Relaxed structures: I4/mcm CsN3(110) on R-3c Al2O3(0001)

2 cells of CsN3(110) on 4 of Al2O3(0001), with [001] along [10-10]; the film is strained by +3.4% and +3.1% in the plane and −2.9% along its normal. The learned potential PET-MAD placed the film on the substrate, for up to three pairs of terminations. DFT then relaxed up to 6 Å on each side of the interface, with the rest of the substrate held and the rest of the film rigid, and the same atoms of each slab alone.

The interface (64 Al, 16 Cs, 48 N and 96 O atoms), relaxed in r2SCAN+rVV10:
224
Lattice="0 8.2256 0 -9.4981 0 0 0 0 48" pbc="T T F"
Al -4.748 2.742 6.559
Al 0.001 2.742 6.559
Al -7.123 6.855 6.559
Al -2.374 6.855 6.559
O -6.249 0.062 6.752
O -1.5 0.062 6.752
O -8.694 1.268 6.752
O -3.945 1.268 6.752
O -6.427 2.781 6.751
O -1.678 2.781 6.751
O -8.623 4.175 6.752
O -3.874 4.175 6.752
O -6.32 5.381 6.752
O -1.571 5.381 6.752
O -8.802 6.894 6.751
O -4.053 6.894 6.751
Al -7.123 1.37 7.634
Al -2.374 1.37 7.634
Al -4.749 5.483 7.634
Al 0 5.483 7.634
Al -4.749 0 7.898
Al 0 0 7.898
Al -7.123 4.112 7.898
Al -2.374 4.112 7.898
O -7.861 0.089 8.898
O -3.112 0.089 8.898
O -5.646 1.371 8.899
O -0.896 1.371 8.899
O -7.864 2.649 8.898
O -3.115 2.649 8.898
O -5.486 4.202 8.898
O -0.737 4.202 8.898
O -8.02 5.484 8.899
O -3.271 5.484 8.899
O -5.489 6.762 8.898
O -0.74 6.762 8.898
Al -4.749 2.741 9.773
Al 0 2.741 9.773
Al -7.123 6.854 9.773
Al -2.375 6.854 9.773
Al -7.124 1.371 10.23
Al -2.375 1.371 10.23
Al -4.749 5.484 10.23
Al 0 5.484 10.23
O -8.771 1.482 11.075
O -4.022 1.482 11.075
O -6.203 2.742 11.075
O -1.454 2.742 11.075
O -8.771 4.001 11.075
O -4.022 4.001 11.075
O -6.396 5.595 11.075
O -1.647 5.595 11.075
O -8.578 6.855 11.075
O -3.829 6.855 11.075
O -6.396 8.114 11.075
O -1.647 8.114 11.075
Al -4.749 0 11.914
Al 0 0 11.914
Al -7.124 4.113 11.914
Al -2.375 4.113 11.914
Al -4.749 2.742 12.396
Al 0 2.742 12.396
Al -7.124 6.855 12.396
Al -2.375 6.855 12.396
O -8.044 0 13.234
O -3.295 0 13.234
O -5.476 1.26 13.234
O -0.727 1.26 13.234
O -7.851 2.853 13.234
O -3.102 2.853 13.234
O -5.669 4.113 13.234
O -0.92 4.113 13.234
O -7.851 5.372 13.234
O -3.102 5.372 13.234
O -5.476 6.966 13.234
O -0.727 6.966 13.234
Al -7.124 1.371 14.072
Al -2.375 1.371 14.072
Al -4.749 5.484 14.072
Al 0 5.484 14.072
Al -4.749 0 14.555
Al 0 0 14.555
Al -7.124 4.113 14.555
Al -2.375 4.113 14.555
O -6.396 0.111 15.393
O -1.647 0.111 15.393
O -8.578 1.371 15.393
O -3.829 1.371 15.393
O -6.396 2.631 15.393
O -1.647 2.631 15.393
O -8.771 4.224 15.393
O -4.022 4.224 15.393
O -6.203 5.484 15.393
O -1.454 5.484 15.393
O -8.771 6.743 15.393
O -4.022 6.743 15.393
Al -4.749 2.742 16.231
Al 0 2.742 16.231
Al -7.124 6.855 16.231
Al -2.375 6.855 16.231
Al -7.124 1.371 16.714
Al -2.375 1.371 16.714
Al -4.749 5.484 16.714
Al 0 5.484 16.714
O -5.476 1.482 17.552
O -0.727 1.482 17.552
O -8.044 2.742 17.552
O -3.295 2.742 17.552
O -5.476 4.001 17.552
O -0.727 4.001 17.552
O -7.851 5.595 17.552
O -3.102 5.595 17.552
O -5.669 6.855 17.552
O -0.92 6.855 17.552
O -7.851 8.114 17.552
O -3.102 8.114 17.552
Al -0.011 0.029 18.436
Al -7.151 4.113 18.425
Al -2.344 4.111 18.412
Al -4.732 8.203 18.433
Al -4.747 2.739 18.762
Al -7.135 6.857 18.756
Al -0.005 2.737 18.904
Al -2.363 6.851 18.901
O -1.451 0.012 19.729
O -8.761 1.27 19.728
O -1.661 2.833 19.708
O -8.568 4.11 19.712
O -1.644 5.357 19.714
O -4.023 6.973 19.718
O -4.049 1.319 19.768
O -6.314 2.831 19.793
O -3.93 4.053 19.79
O -6.414 5.469 19.77
O -8.683 6.923 19.798
O -6.296 8.154 19.796
Al -7.185 1.381 20.846
Al -2.327 1.368 20.774
Al -4.726 5.517 20.798
Al -0.038 5.462 20.81
Al -2.337 4.108 21.038
Al -0.044 0.026 21.091
Al -7.18 4.117 21.056
Al -4.717 8.214 21.084
Al -7.152 6.889 21.316
Al -4.78 2.772 21.359
O -3.114 2.692 21.831
O -7.943 0.086 21.884
O -3.132 0.054 21.897
O -5.604 1.34 21.853
O -0.873 1.365 21.935
O -7.866 2.721 21.904
O -5.569 4.22 21.86
O -0.784 4.169 21.89
O -3.229 5.434 21.851
O -7.996 5.469 21.867
O -5.495 6.816 21.873
O -0.756 6.808 21.862
Al -9.486 2.754 22.491
Al -2.371 6.805 22.45
N -2.459 6.706 24.339
Cs -3.095 1.646 24.439
N -0.027 2.811 24.386
Cs -6.435 5.554 24.401
N -9.052 3.2 25.389
N -2.972 6.899 25.378
N -7.348 7.969 26.319
N -8.523 8.083 26.291
N -0.195 8.188 26.28
N -8.624 3.559 26.409
N -4.797 3.765 26.39
N -3.628 3.921 26.436
N -2.462 4.031 26.445
N -3.443 7.108 26.421
Cs -1.377 1.847 28.332
Cs -6.416 1.976 28.269
Cs -0.997 5.906 28.257
Cs -5.919 6.016 28.307
N -3.666 3.916 29.467
N -8.415 8.029 29.467
N -8.422 3.919 30.638
N -3.673 8.032 30.638
N -2.635 0.36 30.65
N -9.458 3.359 30.654
N -3.669 3.915 30.65
N -7.384 4.473 30.65
N -4.709 7.471 30.654
N -8.418 8.027 30.65
N -3.667 3.912 31.838
N -8.417 8.025 31.838
Cs -6.034 1.847 32.758
Cs -1.285 5.96 32.758
Cs -1.29 1.851 33.004
Cs -6.039 5.963 33.004
N -8.415 3.916 33.926
N -3.666 8.029 33.926
N -7.384 0.36 35.109
N -4.709 3.359 35.112
N -8.418 3.915 35.109
N -3.673 3.919 35.097
N -2.635 4.473 35.109
N -9.458 7.471 35.112
N -8.422 8.032 35.097
N -3.669 8.027 35.109
N -8.417 3.912 36.297
N -3.667 8.025 36.297
Cs -6.016 1.841 37.419
Cs -1.267 5.953 37.419
Cs -1.296 1.851 37.462
Cs -6.045 5.964 37.462
N -3.695 4.005 38.671
N -8.444 8.118 38.671
N -7.288 3.878 39.518
N -2.539 7.991 39.518
N -8.46 3.87 39.593
N -3.711 7.982 39.593
N -0.136 3.847 39.671
N -4.885 7.96 39.671
N -3.925 3.579 39.75
N -8.674 7.692 39.75
N -4.14 3.163 40.826
N -8.889 7.276 40.826
Cs -6.715 1.455 41.377
Cs -1.966 5.568 41.377

The strained slab of I4/mcm CsN3(110) alone (16 Cs and 48 N atoms), relaxed in r2SCAN+rVV10:
64
Lattice="0 8.2256 0 -9.4981 0 0 0 0 30.24" pbc="T T F"
Cs -2.011 1.455 6.731
Cs -6.767 5.576 6.736
N -8.904 3.113 7.222
N -4.156 7.224 7.224
N -8.67 3.576 8.275
N -4.891 3.854 8.328
N -3.92 7.691 8.276
N -0.133 7.958 8.321
N -3.716 3.89 8.414
N -8.457 8.007 8.413
N -2.542 3.91 8.491
N -7.284 8.038 8.496
N -8.413 4.062 9.325
N -3.661 8.179 9.324
Cs -6.05 1.897 10.55
Cs -1.305 6.005 10.54
Cs -1.232 1.876 10.588
Cs -5.984 5.993 10.59
N -3.636 3.937 11.701
N -8.385 8.05 11.701
N -2.606 0.381 12.884
N -9.429 3.38 12.887
N -8.393 3.941 12.872
N -3.64 3.936 12.884
N -7.355 4.494 12.884
N -4.68 7.493 12.887
N -8.389 8.049 12.884
N -3.644 8.053 12.872
N -3.638 3.933 14.072
N -8.387 8.046 14.072
Cs -6.005 1.869 14.991
Cs -1.256 5.981 14.991
Cs -1.26 1.872 15.238
Cs -6.009 5.985 15.238
N -8.385 3.937 16.159
N -3.636 8.05 16.159
N -7.355 0.381 17.343
N -4.68 3.38 17.346
N -8.389 3.936 17.343
N -3.644 3.941 17.331
N -2.606 4.494 17.343
N -9.429 7.493 17.346
N -3.64 8.049 17.343
N -8.393 8.053 17.331
N -8.387 3.933 18.531
N -3.638 8.046 18.531
Cs -5.987 1.862 19.653
Cs -1.267 1.872 19.696
Cs -6.016 5.985 19.696
Cs -1.238 5.975 19.653
N -3.666 4.026 20.905
N -8.415 8.139 20.905
N -8.431 3.891 21.827
N -7.259 3.9 21.752
N -3.682 8.004 21.827
N -2.51 8.012 21.752
N -0.106 3.869 21.904
N -4.856 7.981 21.904
N -3.896 3.6 21.984
N -8.645 7.713 21.984
N -4.111 3.185 23.059
N -8.86 7.298 23.059
Cs -6.686 1.476 23.611
Cs -1.937 5.589 23.611
